Relaxed surfaces of AgAl4O7 (C2/m)

Miller indices refer to the conventional cell with roughly a = 30.4 Å, b = 2.9 Å, c = 5.6 Å, beta = 91.4°. A slab's termination, or an adsorbate's site, needn't be the most stable one. Unless it was free, the lattice is the bulk crystal's, which may come from another functional.

A (31-2) slab (12 Ag, 48 Al and 84 O atoms), relaxed in PBEsol with the first 54 atoms held:
144
Lattice="8.1201 0 0 -3.4971 15.4234 0 0 0 26.7453" pbc="T T F"
O 3.286 7.464 11.178
Al -1.952 12.445 11.195
O 5.225 5.549 11.423
O 1.13 5.67 11.364
O 3.077 3.695 11.627
Al 2.104 10.38 11.556
Al 1.145 3.837 11.706
O -0.783 3.72 11.833
O 1.1 15.344 11.759
Ag 2.849 0.886 11.885
O 2.984 13.476 11.936
O 1.101 1.852 12.011
Al 1.055 13.359 12.064
O -0.877 13.501 12.142
Al 0.097 6.816 12.213
O 5.096 11.647 12.347
O 1.07 11.526 12.405
Al 4.152 4.75 12.575
O -1.085 9.732 12.591
Al 5.165 9.819 12.745
O 3.173 9.661 12.813
Ag 5.855 1.063 12.883
Al 3.047 7.731 13.022
O 5.039 7.889 12.954
O 1.177 7.819 13.176
Al 4.06 12.8 13.192
O 3.117 5.903 13.42
O -0.978 6.024 13.362
O 0.969 4.049 13.625
Al -0.005 10.734 13.553
Al 7.157 4.191 13.703
O 2.489 0.275 13.756
O 5.228 4.075 13.831
Ag 0.74 1.241 13.882
O 0.876 13.83 13.933
O 7.112 2.206 14.008
Al -1.053 13.714 14.061
O -2.985 13.856 14.139
Al 6.109 7.17 14.211
O 2.987 12.002 14.344
O -1.038 11.88 14.402
Al 2.044 5.105 14.572
O 4.927 10.086 14.588
Al 3.057 10.174 14.742
O 1.065 10.015 14.81
Ag 3.746 1.418 14.881
Al 0.939 8.086 15.019
O 2.93 8.244 14.951
O -0.931 8.173 15.173
Al 1.952 13.154 15.189
O 1.008 6.258 15.417
O 5.033 6.379 15.359
O 6.98 4.403 15.622
Al -2.113 11.089 15.551
O 5.181 4.472 7.15
O -2.874 14.638 7.528
Ag 6.973 0.074 7.611
O 7.112 2.579 7.848
O 5.113 0.926 7.867
Al 5.246 2.832 7.873
O 3.403 2.735 7.996
Ag -0.899 15.313 7.991
O 1.081 10.948 8.243
O 4.774 11.127 8.184
O 3.218 13.005 8.238
O -1.065 13.083 8.2
Al 2.842 11.246 8.268
Al -2.899 12.956 8.322
Al 4.74 5.389 8.536
O 2.957 9.335 8.511
Al 0.003 3.646 8.712
O -0.71 8.888 8.897
Al 1.146 9.11 8.892
O 1.089 7.221 9.007
Al 0.103 12.152 9.125
O 3.136 5.233 9.248
O 5.463 6.893 9.154
Al -0.767 7.096 9.227
O -0.781 5.138 9.273
Al 4.391 9.927 9.431
O 5.141 3.589 9.64
Al 3.141 3.349 9.722
Ag 4.872 0.461 9.812
O 1.266 3.355 9.836
O 3.165 15.09 9.781
O 3.13 1.414 9.982
Al 2.211 6.438 10.146
Al 3.129 13.212 10.142
O 5.019 13.238 10.109
O 1.209 13.103 10.172
O 3.155 11.153 10.264
O -1.001 11.285 10.263
Al 6.324 4.451 10.641
O 0.991 9.381 10.69
Al -0.863 9.49 10.707
O 5.3 9.255 10.771
Ag 7.923 0.756 10.891
Al 5.141 7.347 11.033
O -1.023 7.489 11.026
O 3.146 4.399 15.732
Al 5.063 4.468 15.671
O 0.445 0.698 15.788
O -1.24 14.213 15.903
Ag 6.775 1.641 15.963
Al -3.146 14.117 16.015
O 3.038 14.269 15.991
O 4.999 2.537 16.063
Al 3.901 7.398 16.182
O 5.035 12.252 16.461
O 0.924 12.414 16.491
Al -0.064 5.434 16.585
O 2.881 10.467 16.62
O -0.971 10.348 16.694
Al 0.988 10.5 16.671
O 0.889 8.581 16.943
Ag 1.882 1.596 17.077
Al -1.066 8.398 17.08
O 5.128 8.153 17.236
Al -0.329 13.729 17.262
Al 2.855 4.64 17.502
O -0.98 6.577 17.55
O 2.839 6.717 17.483
O 4.761 4.909 17.603
O 1.018 4.556 17.666
Al 3.979 11.492 17.706
Al 3.001 14.564 17.8
O -3.312 14.651 17.766
O 6.494 1.105 17.959
Al 2.153 8.24 18.149
O 1.133 14.387 18.113
Ag -0.186 2.85 18.236
Al 5.506 6.386 18.232
Ag 4.687 2.048 18.254
O 2.921 2.958 18.266
O 0.875 10.721 18.507
Al -1.073 10.798 18.522
Al 1.242 12.468 18.491
O 2.988 12.749 18.5
O -0.659 12.611 18.598
O 5.192 10.729 18.741
O -1.211 9.014 18.841
Al 5.016 8.873 19.032
O 3.222 9.01 19.193
O 5.149 7.194 19.702

A (311) slab (10 Ag, 40 Al and 70 O atoms), relaxed in PBEsol with the first 42 atoms held:
120
Lattice="6.3446 0 0 1.5959 15.7342 0 0 0 26.7513" pbc="T T F"
O 4.061 5.905 11.133
O 2.181 3.917 11.29
O 6.442 2.032 11.365
O 6.263 15.645 11.542
Ag 1.869 12.678 11.788
Ag 5.041 12.678 11.788
O 3.819 9.711 12.034
O 2.045 7.588 12.211
O 6.305 5.704 12.287
O 4.425 3.716 12.444
Al 5.196 8.669 12.493
O 2.64 1.562 12.606
Al 2.025 9.391 12.69
O 2.161 15.35 12.67
O 6.651 13.355 12.839
Al 5.794 2.635 12.888
Al 4.587 5.563 13.031
Al 2.55 3.378 13.051
Al 1.343 6.307 13.195
O 2.082 11.32 13.244
O 6.572 9.326 13.412
Al 6.708 15.285 13.392
O 4.498 7.38 13.476
Al 1.941 0.272 13.589
O 2.712 5.225 13.639
O 0.832 3.238 13.796
O 5.093 1.353 13.871
O 4.914 14.965 14.048
Ag 3.692 11.998 14.294
Ag 6.864 11.998 14.294
O 2.47 9.031 14.54
O 7.04 6.909 14.717
O 4.956 5.025 14.792
O 3.076 3.037 14.949
Al 3.847 7.99 14.999
O 1.29 0.882 15.112
Al 7.021 8.712 15.196
O 7.156 14.671 15.176
O 5.301 12.676 15.344
Al 4.445 1.956 15.393
Al 3.238 4.884 15.537
Al 1.201 2.699 15.556
O 4.233 9.219 7.211
O 2.598 7.272 7.277
O 5.311 2.949 7.365
O 1.07 4.804 7.54
O 2.938 1.721 7.64
O 3.352 14.94 7.767
Al 2.331 3.504 7.948
Al 4.275 7.556 7.892
O 4.816 12.53 7.923
O 5.562 6.389 8.019
Al 1.125 6.548 8.04
Al 2.409 9.009 7.982
Al 5.57 4.477 8.092
Al 4.456 10.806 8.068
Al 4.628 1.729 8.385
O 7.073 8.622 8.358
Al 1.474 0.821 8.541
O 2.733 10.645 8.608
O 3.606 4.513 8.709
O 1.184 2.627 8.949
O 5.925 0.583 8.979
Ag 6.355 13.39 9.062
Ag 3.325 13.484 9.051
O 3.407 8.194 9.485
O 5.154 10.344 9.649
O 1.289 6.397 9.839
Al 6.549 9.294 9.926
O 5.8 4.47 9.972
O 4.008 2.245 10.057
O 1.661 14.007 10.222
O 1.895 0.297 10.255
Al 0.775 3.322 10.446
Al 3.346 10.222 10.357
Al 3.889 4.035 10.509
Al 5.97 6.223 10.634
Al 2.727 7.023 10.67
O 3.424 12.084 10.668
Al 0.062 0.182 10.859
O 5.786 8.02 10.923
O 1.574 9.88 10.903
Al 3.32 0.964 11.076
Al 6.313 5.656 15.728
O 7.116 10.667 15.805
Al 5.361 14.554 15.82
O 5.258 8.589 15.895
O 3.183 6.681 16.004
O 1.341 4.533 16.119
Al 2.13 15.373 16.117
O 5.846 2.666 16.29
O 3.82 0.667 16.418
O 3.536 14.405 16.58
Ag 2.47 11.534 16.754
O 1.076 8.112 17
Ag 5.672 11.426 17.154
O 3.519 4.282 17.252
O 5.641 5.981 17.368
O 5.863 13.796 17.493
O 1.809 2.221 17.618
Al 2.533 7.222 17.619
Al 5.629 7.861 17.561
O 6.229 0.302 17.698
Al 1.81 4.381 17.943
Al 3.322 1.28 18.029
Al 6.311 2.079 17.999
Al 5.058 4.299 18.016
O 3.959 8.094 18.266
O 3.979 12.154 18.323
Al 3.93 13.991 18.284
Al 6.864 14.771 18.524
O 4.61 2.37 18.613
O 2.032 5.94 18.644
O 6.605 3.788 18.677
Ag 3.611 10.087 18.732
O 6.541 9.029 18.976
O 6.147 10.304 19.031
O 5 15.469 19.009
O 2.054 13.946 19.066
Ag 1.334 11.928 19.234
